Relaxed structures from a DFT study of the etch step *Hf + *OH + HF(g) + NH3(g) → *Hf-F + H2O(g) + NH3(g) (HF turning OH into H2O, with NH3 as the proton's relay) on hydroxylated monoclinic HfO2(-111), with 2.3 terminal OH and 2.3 bridging OH per nm²

They can include metastable forms and reference structures, such as a clean host or a free molecule. Learned potentials proposed many of the starting structures, and made any amorphous part.

A slab (FH16Hf36NO78), relaxed in r2SCAN+rVV10 with the first 45 atoms held:
132
Lattice="11.8704 0 0 -4.9449 11.0328 0 0 0 27.5" pbc="T T F"
H 5.751 0.775 6.004
H 0.148 4.439 6
H 6.411 8.122 6.001
O 6.536 0.742 6.556
O 0.933 4.409 6.553
O 7.196 8.091 6.554
H 7.313 2.317 6.789
H 1.708 5.995 6.787
H -3.897 9.674 6.787
O 7.827 3.063 7.194
O 2.221 6.74 7.193
O -3.384 10.418 7.194
O 10.59 0.437 7.717
O 4.985 4.115 7.717
O -0.62 7.793 7.717
O 4.18 0.523 7.891
O -1.425 4.201 7.891
O 4.84 7.878 7.891
O 1.743 1.992 8.309
Hf 9.5 2.307 8.263
O 8.008 5.67 8.308
Hf 3.895 5.984 8.263
O 2.403 9.348 8.307
Hf -1.71 9.662 8.263
Hf 6.26 0.164 8.485
O 8.253 0.694 8.528
Hf 3.756 2.563 8.468
Hf 0.655 3.841 8.484
O 2.648 4.372 8.528
Hf -1.849 6.241 8.467
Hf 6.92 7.519 8.484
O -2.957 8.05 8.527
Hf 4.416 9.918 8.467
Hf 0.508 0.409 8.787
Hf 6.774 4.087 8.787
Hf 1.168 7.764 8.787
O 5.817 2.115 9.188
O 0.213 5.793 9.187
O 6.478 9.47 9.187
O -0.555 2.245 9.378
O 5.71 5.923 9.378
O 0.105 9.6 9.378
O 8.502 3.201 9.728
O 2.897 6.879 9.728
O -2.708 10.556 9.728
O 3.697 2.757 10.434
O -1.908 6.445 10.433
O 4.362 10.122 10.435
O 6.611 0.15 10.794
O 1.005 3.824 10.784
O 7.276 7.505 10.79
O 0.205 0.298 10.938
O 6.47 3.973 10.938
O 0.863 7.659 10.942
Hf 5.492 1.974 11.295
Hf -0.115 5.656 11.294
Hf 6.153 9.333 11.296
Hf -0.271 2.277 11.543
Hf 6 5.953 11.546
O 4.224 0.413 11.627
O -1.383 4.089 11.616
O 4.89 7.767 11.619
Hf 0.388 9.636 11.583
O 9.622 1.679 11.673
O 4.023 5.357 11.667
Hf 2.907 7.17 11.743
O -1.586 9.038 11.689
Hf 8.509 3.492 11.753
Hf -2.695 10.851 11.752
Hf 8.36 0.118 11.985
Hf 2.755 3.801 11.975
Hf -2.848 7.469 11.987
O 2.444 9.149 12.34
O 1.765 1.793 12.353
O 8.034 5.464 12.353
O 7.23 1.948 12.519
O 1.631 5.635 12.49
O -3.968 9.313 12.511
O 4.555 3.005 12.844
O -1.059 6.678 12.843
O 5.215 10.361 12.848
O -0.294 2.529 13.576
O 5.983 6.198 13.579
O 0.397 9.89 13.614
O 8.798 3.517 13.924
O 3.205 7.194 13.908
O -2.397 10.897 13.952
O 2.418 3.68 14.055
O -3.2 7.315 14.078
O 3.088 11.01 14.082
Hf 1.456 1.695 14.5
Hf 7.737 5.351 14.511
Hf 2.14 9.02 14.471
O -0.008 5.055 14.73
O 6.266 8.744 14.75
O 5.582 1.381 14.806
Hf 7.584 1.913 14.811
Hf 4.491 3.234 14.8
Hf 1.982 5.602 14.802
Hf -1.108 6.88 14.808
Hf -3.61 9.272 14.789
Hf 5.16 10.562 14.811
O 0.247 0.091 15.011
Hf -1.266 3.467 15.041
O 6.512 3.762 15.022
Hf 5.008 7.145 15.035
O 0.912 7.442 14.997
Hf -0.646 10.853 15.126
O -1.544 8.874 15.334
O 9.652 1.565 15.418
O 4.057 5.251 15.411
O 3.233 1.747 15.548
O -2.343 5.332 15.576
O 3.934 9.009 15.56
O 0.41 2.711 16.102
O 6.684 6.39 16.102
O 1.163 10.001 16.127
H 0.929 3.467 16.493
H 7.198 7.138 16.499
H 1.671 10.777 16.505
O 7.31 1.266 16.744
O 1.695 4.983 16.718
O -3.853 8.716 16.741
H -3.035 8.537 17.213
H 0.726 8.995 17.186
H 8.118 1.23 17.263
H 2.47 4.972 17.285
N -1.188 10.844 17.401
H -2.184 10.971 17.561
H -0.893 9.971 17.843
H 4.224 0.579 17.874
F 0.299 8.467 17.89

A slab (FH16Hf36NO78), relaxed in r2SCAN+rVV10 with the first 45 atoms held:
132
Lattice="11.8704 0 0 -4.9449 11.0328 0 0 0 27.5" pbc="T T F"
H 5.751 0.775 6.004
H 0.148 4.439 6
H 6.411 8.122 6.001
O 6.536 0.742 6.556
O 0.933 4.409 6.553
O 7.196 8.091 6.554
H 7.313 2.317 6.789
H 1.708 5.995 6.787
H -3.897 9.674 6.787
O 7.827 3.063 7.194
O 2.221 6.74 7.193
O -3.384 10.418 7.194
O 10.59 0.437 7.717
O 4.985 4.115 7.717
O -0.62 7.793 7.717
O 4.18 0.523 7.891
O -1.425 4.201 7.891
O 4.84 7.878 7.891
O 1.743 1.992 8.309
Hf 9.5 2.307 8.263
O 8.008 5.67 8.308
Hf 3.895 5.984 8.263
O 2.403 9.348 8.307
Hf -1.71 9.662 8.263
Hf 6.26 0.164 8.485
O 8.253 0.694 8.528
Hf 3.756 2.563 8.468
Hf 0.655 3.841 8.484
O 2.648 4.372 8.528
Hf -1.849 6.241 8.467
Hf 6.92 7.519 8.484
O -2.957 8.05 8.527
Hf 4.416 9.918 8.467
Hf 0.508 0.409 8.787
Hf 6.774 4.087 8.787
Hf 1.168 7.764 8.787
O 5.817 2.115 9.188
O 0.213 5.793 9.187
O 6.478 9.47 9.187
O -0.555 2.245 9.378
O 5.71 5.923 9.378
O 0.105 9.6 9.378
O 8.502 3.201 9.728
O 2.897 6.879 9.728
O -2.708 10.556 9.728
O 3.697 2.766 10.436
O -1.908 6.444 10.432
O 4.364 10.126 10.435
O 6.612 0.153 10.793
O 1.008 3.821 10.787
O 7.276 7.505 10.788
O 0.207 0.3 10.938
O 6.469 3.972 10.939
O 0.863 7.659 10.942
Hf 5.49 1.977 11.296
Hf -0.111 5.654 11.292
Hf 6.152 9.333 11.296
Hf -0.27 2.277 11.545
Hf 6 5.953 11.546
O 4.222 0.413 11.619
O -1.381 4.087 11.616
O 4.889 7.767 11.613
Hf 0.389 9.638 11.58
O 9.624 1.68 11.675
O 4.025 5.356 11.676
Hf 2.907 7.168 11.742
O -1.585 9.037 11.693
Hf -2.694 10.85 11.75
Hf 8.509 3.491 11.753
Hf 8.361 0.121 11.984
Hf 2.753 3.802 11.988
Hf -2.85 7.468 11.983
O 2.446 9.151 12.333
O 1.768 1.792 12.356
O 8.036 5.462 12.351
O 7.23 1.949 12.521
O 1.632 5.635 12.488
O -3.969 9.312 12.51
O -1.064 6.668 12.836
O 5.216 10.361 12.849
O 4.546 2.996 12.851
O -0.289 2.529 13.582
O 5.999 6.221 13.575
O 0.405 9.907 13.608
O 8.805 3.517 13.923
O 3.211 7.205 13.91
O -2.395 10.897 13.947
O 2.401 3.676 14.079
O -3.197 7.317 14.074
O 3.095 11.012 14.082
Hf 1.467 1.69 14.495
Hf 7.737 5.351 14.51
Hf 2.149 9.024 14.46
O 5.592 1.372 14.821
Hf 7.588 1.909 14.82
Hf 4.495 3.229 14.807
O -0.006 5.059 14.755
Hf 2.001 5.619 14.82
Hf -1.11 6.883 14.794
O 6.268 8.746 14.753
Hf -3.609 9.273 14.786
Hf 5.164 10.562 14.812
O 0.904 7.452 14.943
O 0.251 0.094 15.016
Hf -1.268 3.474 15.035
O 6.52 3.757 15.018
Hf 5.012 7.142 15.041
Hf -0.642 10.849 15.124
O 4.083 5.227 15.34
O -1.544 8.878 15.328
O 9.66 1.57 15.427
O 3.235 1.732 15.553
O -2.345 5.335 15.578
O 3.937 9.013 15.56
O 0.422 2.719 16.121
O 6.688 6.386 16.103
O 1.154 9.962 16.133
H 0.95 3.426 16.539
H 7.203 7.134 16.499
H 1.666 10.727 16.526
O 7.32 1.24 16.748
O -3.847 8.706 16.737
O 1.823 5.326 16.792
H 0.688 8.866 17.092
H -3.026 8.532 17.204
H 8.131 1.209 17.263
H 1.164 5.777 17.326
N -1.14 10.835 17.415
H 2.827 0.004 17.603
F 0.253 8.251 17.722
H -0.903 9.936 17.833
H 4.345 0.522 17.888

A slab (FH16Hf36NO78), relaxed in r2SCAN+rVV10 with the first 45 atoms held:
132
Lattice="11.8704 0 0 -4.9449 11.0328 0 0 0 27.5" pbc="T T F"
H 5.751 0.775 6.004
H 0.148 4.439 6
H 6.411 8.122 6.001
O 6.536 0.742 6.556
O 0.933 4.409 6.553
O 7.196 8.091 6.554
H 7.313 2.317 6.789
H 1.708 5.995 6.787
H -3.897 9.674 6.787
O 7.827 3.063 7.194
O 2.221 6.74 7.193
O -3.384 10.418 7.194
O 10.59 0.437 7.717
O 4.985 4.115 7.717
O -0.62 7.793 7.717
O 4.18 0.523 7.891
O -1.425 4.201 7.891
O 4.84 7.878 7.891
O 1.743 1.992 8.309
Hf 9.5 2.307 8.263
O 8.008 5.67 8.308
Hf 3.895 5.984 8.263
O 2.403 9.348 8.307
Hf -1.71 9.662 8.263
Hf 6.26 0.164 8.485
O 8.253 0.694 8.528
Hf 3.756 2.563 8.468
Hf 0.655 3.841 8.484
O 2.648 4.372 8.528
Hf -1.849 6.241 8.467
Hf 6.92 7.519 8.484
O -2.957 8.05 8.527
Hf 4.416 9.918 8.467
Hf 0.508 0.409 8.787
Hf 6.774 4.087 8.787
Hf 1.168 7.764 8.787
O 5.817 2.115 9.188
O 0.213 5.793 9.187
O 6.478 9.47 9.187
O -0.555 2.245 9.378
O 5.71 5.923 9.378
O 0.105 9.6 9.378
O 8.502 3.201 9.728
O 2.897 6.879 9.728
O -2.708 10.556 9.728
O 3.698 2.756 10.433
O -1.908 6.447 10.432
O 4.362 10.126 10.437
O 6.613 0.148 10.796
O 1.006 3.824 10.782
O 7.275 7.507 10.79
O 0.204 0.298 10.939
O 6.47 3.973 10.938
O 0.864 7.66 10.941
Hf 5.495 1.973 11.294
Hf -0.115 5.656 11.293
Hf 6.15 9.334 11.297
Hf -0.271 2.277 11.543
Hf 6.001 5.953 11.546
O 4.226 0.412 11.627
O -1.385 4.09 11.61
O 4.89 7.767 11.618
Hf 0.388 9.636 11.585
O 9.623 1.68 11.681
O 4.024 5.355 11.668
Hf 2.907 7.168 11.742
O -1.585 9.038 11.692
Hf 8.509 3.492 11.753
Hf -2.694 10.852 11.75
Hf 8.359 0.12 11.995
Hf 2.754 3.8 11.972
Hf -2.848 7.469 11.985
O 8.033 5.466 12.349
O 2.443 9.147 12.343
O 1.768 1.791 12.351
O 7.23 1.949 12.521
O 1.631 5.635 12.488
O -3.968 9.314 12.511
O 4.556 3 12.84
O -1.058 6.677 12.84
O 5.207 10.354 12.854
O -0.277 2.552 13.57
O 5.984 6.199 13.579
O 0.399 9.893 13.621
O 8.797 3.53 13.926
O 3.206 7.191 13.906
O -2.39 10.9 13.951
O 2.423 3.682 14.051
O -3.2 7.313 14.075
O 3.072 11.004 14.1
Hf 1.457 1.697 14.499
Hf 7.74 5.354 14.511
Hf 2.146 9.015 14.469
O -0.003 5.055 14.729
O 5.584 1.386 14.835
Hf 7.606 1.921 14.824
Hf 4.492 3.238 14.791
Hf 1.983 5.602 14.803
Hf -1.105 6.878 14.805
O 6.273 8.739 14.758
Hf -3.606 9.27 14.783
Hf 5.161 10.561 14.817
O 0.256 0.088 15.005
Hf -1.263 3.467 15.042
O 6.51 3.765 15.02
Hf 5.009 7.145 15.037
O 0.915 7.443 15.005
Hf -0.648 10.858 15.124
O 9.68 1.548 15.34
O -1.536 8.869 15.323
O 4.058 5.25 15.414
O 3.233 1.753 15.55
O -2.339 5.336 15.576
O 3.933 8.999 15.56
O 0.411 2.709 16.101
O 6.684 6.388 16.108
O 1.173 10.009 16.147
H 0.929 3.462 16.496
H 7.196 7.137 16.502
H 1.717 10.737 16.527
O 1.697 4.982 16.719
O -3.832 8.722 16.744
O 7.452 1.462 16.794
H -3.015 8.491 17.194
H 0.729 9 17.215
H 6.7 1.791 17.292
H 2.471 4.977 17.287
H -2.333 10.694 17.434
N -1.32 10.777 17.375
H -0.919 9.96 17.841
H 3.868 0.577 17.901
F 0.292 8.487 17.919
